Computed properties of K5NaS3 (P-62m)

This crystal was derived from Rb5NaSe3 (P-62m; itself a randomly generated crystal) by replacing Rb by K, then replacing Se by S.

Quantum ESPRESSO relaxed the cell in PBE, with SPMS 1.0 norm-conserving PBE pseudopotentials, cutoffs of 70 Ry for the orbitals and 280 Ry for the density, and Gaussian smearing of 0.02 eV. That geometry also served for the hybrid HSE03 (VASP) and r2SCAN (VASP). A copy was also relaxed with the machine-learned potential SevenNet-0.

Computing times, on virtual CPUs of a shared server
Method | k-points | One run
PBE (Quantum ESPRESSO) | 3×3×5 | 4.8 min on 1 CPU
r2SCAN (VASP) | 3×3×5 | not given
HSE03 (VASP) | 2×2×3 | not given
SevenNet-0 | n/a | under 1 s on 1 CPU
One run is the wall time to compute the 9-atom cell from scratch, at fixed geometry with those k-points, plus any analysis of its bands, orbitals and charges, which differs between methods.

A machine-learned potential finds that this structure, once disturbed, distorts and gains at least 112 meV per atom. The formation energy's elemental references include the S8 molecule.

Band gap (eV): PBE gives 1.42, HSE03 gives 2.08, r2SCAN gives 1.85
Formation energy (eV/atom): PBE gives −0.903, SevenNet-0 gives −0.950
Volume per atom (Å³): PBE gives 33.77, SevenNet-0 gives 33.92
Harmonic-mean electron mass (m_e): PBE gives 0.315, r2SCAN gives 0.349
Highest TO phonon at Γ (cm⁻¹): SevenNet-0 gives 265

In PBE the gap is direct; the valence edge is mainly S p. Local-orbital vdW-DF2 in the program SIESTA disagrees on the formation energy, giving −1.272 eV/atom.

At 0 K, PBE in the program VASP finds it unstable, with imaginary vibration at the zone centre (down to 52i cm⁻¹).

The crystal is hexagonal (P-62m). Its primitive cell in extended XYZ format, in Å:
9
Lattice="8.6588 0 0 -4.3294 7.4987 0 0 0 4.6815" pbc="T T T"
Na 0 0 0
S 1.319 2.285 0
S 6.021 0 0
S -3.01 5.214 0
K 3.079 5.332 2.341
K -1.251 2.167 2.341
K 0 4.999 0
K 4.329 2.5 0
K 2.502 0 2.341